Relaxed surfaces of Pd13Rh2 (P-3m1)

Miller indices refer to the conventional cell with roughly a = 2.7 Å, c = 33.5 Å. A slab's termination, or an adsorbate's site, needn't be the most stable one. Unless it was free, the lattice is the bulk crystal's, which may come from another functional.

A (0001) slab (Pd13Rh2), relaxed in r2SCAN with the first 11 atoms held:
15
Lattice="2.7505 0 0 -1.3752 2.382 0 0 0 45.8195" pbc="T T F"
Pd 0 1.588 11.708
Pd 1.375 0.794 13.975
Pd 0 0 16.241
Pd 0 1.588 18.507
Pd 1.375 0.794 20.773
Pd 0 0 23.041
Pd 0 1.588 25.312
Pd 1.375 0.794 27.586
Pd 0 0 29.857
Rh 0 1.588 32.073
Rh 1.375 0.794 34.163
Pd 1.375 0.794 7.168
Pd 0 0 9.447
Pd 0 0 36.365
Pd 0 1.588 38.642

A (0001) slab with CO added as an adsorbate (COPd52Rh8), relaxed in r2SCAN with the first 52 atoms held:
62
Lattice="5.501 0 0 -2.7505 4.764 0 0 0 45.8195" pbc="T T F"
Pd 0 1.588 5.927
Pd 2.75 1.588 5.927
Pd -1.375 3.97 5.927
Pd 1.375 3.97 5.927
Pd 0 0 8.204
Pd 2.75 0 8.204
Pd -1.375 2.382 8.204
Pd 1.375 2.382 8.204
Rh 1.375 0.794 10.407
Rh 4.126 0.794 10.407
Rh 0 3.176 10.407
Rh 2.75 3.176 10.407
Rh 0 1.588 12.497
Rh 2.75 1.588 12.497
Rh -1.375 3.97 12.497
Rh 1.375 3.97 12.497
Pd 0 0 14.712
Pd 2.75 0 14.712
Pd -1.375 2.382 14.712
Pd 1.375 2.382 14.712
Pd 1.375 0.794 16.984
Pd 4.126 0.794 16.984
Pd 0 3.176 16.984
Pd 2.75 3.176 16.984
Pd 0 1.588 19.258
Pd 2.75 1.588 19.258
Pd -1.375 3.97 19.258
Pd 1.375 3.97 19.258
Pd 0 0 21.528
Pd 2.75 0 21.528
Pd -1.375 2.382 21.528
Pd 1.375 2.382 21.528
Pd 1.375 0.794 23.796
Pd 4.126 0.794 23.796
Pd 0 3.176 23.796
Pd 2.75 3.176 23.796
Pd 0 1.588 26.063
Pd 2.75 1.588 26.063
Pd -1.375 3.97 26.063
Pd 1.375 3.97 26.063
Pd 0 0 28.329
Pd 2.75 0 28.329
Pd -1.375 2.382 28.329
Pd 1.375 2.382 28.329
Pd 1.375 0.794 30.595
Pd 4.126 0.794 30.595
Pd 0 3.176 30.595
Pd 2.75 3.176 30.595
Pd 0 1.588 32.861
Pd 2.75 1.588 32.861
Pd -1.375 3.97 32.861
Pd 1.375 3.97 32.861
Pd 0 0 35.135
Pd 2.751 0.007 35.139
Pd 1.382 2.378 35.139
Pd 4.12 2.378 35.139
Pd 0 3.175 37.35
Pd 1.379 0.796 37.481
Pd 4.122 0.796 37.481
Pd 2.751 3.17 37.481
C -2.75 4.763 38.789
O -2.75 4.763 39.961

A (0001) slab with CO added as an adsorbate (COPd52Rh8), relaxed in r2SCAN with the first 52 atoms held:
62
Lattice="5.501 0 0 -2.7505 4.764 0 0 0 45.8195" pbc="T T F"
Pd 0 1.588 5.927
Pd 2.75 1.588 5.927
Pd -1.375 3.97 5.927
Pd 1.375 3.97 5.927
Pd 0 0 8.204
Pd 2.75 0 8.204
Pd -1.375 2.382 8.204
Pd 1.375 2.382 8.204
Rh 1.375 0.794 10.407
Rh 4.126 0.794 10.407
Rh 0 3.176 10.407
Rh 2.75 3.176 10.407
Rh 0 1.588 12.497
Rh 2.75 1.588 12.497
Rh -1.375 3.97 12.497
Rh 1.375 3.97 12.497
Pd 0 0 14.712
Pd 2.75 0 14.712
Pd -1.375 2.382 14.712
Pd 1.375 2.382 14.712
Pd 1.375 0.794 16.984
Pd 4.126 0.794 16.984
Pd 0 3.176 16.984
Pd 2.75 3.176 16.984
Pd 0 1.588 19.258
Pd 2.75 1.588 19.258
Pd -1.375 3.97 19.258
Pd 1.375 3.97 19.258
Pd 0 0 21.528
Pd 2.75 0 21.528
Pd -1.375 2.382 21.528
Pd 1.375 2.382 21.528
Pd 1.375 0.794 23.796
Pd 4.126 0.794 23.796
Pd 0 3.176 23.796
Pd 2.75 3.176 23.796
Pd 0 1.588 26.063
Pd 2.75 1.588 26.063
Pd -1.375 3.97 26.063
Pd 1.375 3.97 26.063
Pd 0 0 28.329
Pd 2.75 0 28.329
Pd -1.375 2.382 28.329
Pd 1.375 2.382 28.329
Pd 1.375 0.794 30.595
Pd 4.126 0.794 30.595
Pd 0 3.176 30.595
Pd 2.75 3.176 30.595
Pd 0 1.588 32.861
Pd 2.75 1.588 32.861
Pd -1.375 3.97 32.861
Pd 1.375 3.97 32.861
Pd 0.001 0.003 35.127
Pd -1.372 2.381 35.127
Pd 1.374 2.381 35.126
Pd 2.751 0 35.177
Pd 2.752 3.176 37.387
Pd 1.382 0.791 37.473
Pd 4.122 0.791 37.473
Pd 0.001 3.183 37.473
C 0.002 1.587 38.781
O 0 1.586 39.952

A (0001) slab with CO added as an adsorbate (COPd52Rh8), relaxed in r2SCAN with the first 52 atoms held:
62
Lattice="5.501 0 0 -2.7505 4.764 0 0 0 45.8195" pbc="T T F"
Pd 1.375 0.794 5.918
Pd 4.126 0.794 5.918
Pd 0 3.176 5.918
Pd 2.75 3.176 5.918
Pd 0 0 8.197
Pd 2.75 0 8.197
Pd -1.375 2.382 8.197
Pd 1.375 2.382 8.197
Pd 0 1.588 10.458
Pd 2.75 1.588 10.458
Pd -1.375 3.97 10.458
Pd 1.375 3.97 10.458
Pd 1.375 0.794 12.725
Pd 4.126 0.794 12.725
Pd 0 3.176 12.725
Pd 2.75 3.176 12.725
Pd 0 0 14.991
Pd 2.75 0 14.991
Pd -1.375 2.382 14.991
Pd 1.375 2.382 14.991
Pd 0 1.588 17.257
Pd 2.75 1.588 17.257
Pd -1.375 3.97 17.257
Pd 1.375 3.97 17.257
Pd 1.375 0.794 19.523
Pd 4.126 0.794 19.523
Pd 0 3.176 19.523
Pd 2.75 3.176 19.523
Pd 0 0 21.791
Pd 2.75 0 21.791
Pd -1.375 2.382 21.791
Pd 1.375 2.382 21.791
Pd 0 1.588 24.062
Pd 2.75 1.588 24.062
Pd -1.375 3.97 24.062
Pd 1.375 3.97 24.062
Pd 1.375 0.794 26.336
Pd 4.126 0.794 26.336
Pd 0 3.176 26.336
Pd 2.75 3.176 26.336
Pd 0 0 28.607
Pd 2.75 0 28.607
Pd -1.375 2.382 28.607
Pd 1.375 2.382 28.607
Rh 0 1.588 30.823
Rh 2.75 1.588 30.823
Rh -1.375 3.97 30.823
Rh 1.375 3.97 30.823
Rh 1.375 0.794 32.913
Rh 4.126 0.794 32.913
Rh 0 3.176 32.913
Rh 2.75 3.176 32.913
Pd -1.373 2.381 35.134
Pd 1.374 2.381 35.134
Pd 0 4.759 35.134
Pd 2.751 4.762 35.135
Pd 2.751 1.582 37.372
Pd 0.001 1.591 37.479
Pd -1.367 3.96 37.478
Pd 1.368 3.96 37.478
C 2.751 4.758 38.782
O 2.751 4.757 39.953

A (0001) slab with CO added as an adsorbate (COPd52Rh8), relaxed in r2SCAN with the first 52 atoms held:
62
Lattice="5.501 0 0 -2.7505 4.764 0 0 0 45.8195" pbc="T T F"
Pd 0 1.588 5.927
Pd 2.75 1.588 5.927
Pd -1.375 3.97 5.927
Pd 1.375 3.97 5.927
Pd 0 0 8.204
Pd 2.75 0 8.204
Pd -1.375 2.382 8.204
Pd 1.375 2.382 8.204
Rh 1.375 0.794 10.407
Rh 4.126 0.794 10.407
Rh 0 3.176 10.407
Rh 2.75 3.176 10.407
Rh 0 1.588 12.497
Rh 2.75 1.588 12.497
Rh -1.375 3.97 12.497
Rh 1.375 3.97 12.497
Pd 0 0 14.712
Pd 2.75 0 14.712
Pd -1.375 2.382 14.712
Pd 1.375 2.382 14.712
Pd 1.375 0.794 16.984
Pd 4.126 0.794 16.984
Pd 0 3.176 16.984
Pd 2.75 3.176 16.984
Pd 0 1.588 19.258
Pd 2.75 1.588 19.258
Pd -1.375 3.97 19.258
Pd 1.375 3.97 19.258
Pd 0 0 21.528
Pd 2.75 0 21.528
Pd -1.375 2.382 21.528
Pd 1.375 2.382 21.528
Pd 1.375 0.794 23.796
Pd 4.126 0.794 23.796
Pd 0 3.176 23.796
Pd 2.75 3.176 23.796
Pd 0 1.588 26.063
Pd 2.75 1.588 26.063
Pd -1.375 3.97 26.063
Pd 1.375 3.97 26.063
Pd 0 0 28.329
Pd 2.75 0 28.329
Pd -1.375 2.382 28.329
Pd 1.375 2.382 28.329
Pd 1.375 0.794 30.595
Pd 4.126 0.794 30.595
Pd 0 3.176 30.595
Pd 2.75 3.176 30.595
Pd 0 1.588 32.861
Pd 2.75 1.588 32.861
Pd -1.375 3.97 32.861
Pd 1.375 3.97 32.861
Pd 0.004 0.007 35.142
Pd 2.742 0.006 35.139
Pd 1.372 2.376 35.143
Pd 4.123 2.385 35.115
Pd 4.118 0.802 37.39
Pd -0.008 3.184 37.391
Pd 2.742 3.184 37.39
Pd 1.367 0.803 37.486
C 1.408 0.743 39.336
O 1.429 0.709 40.475
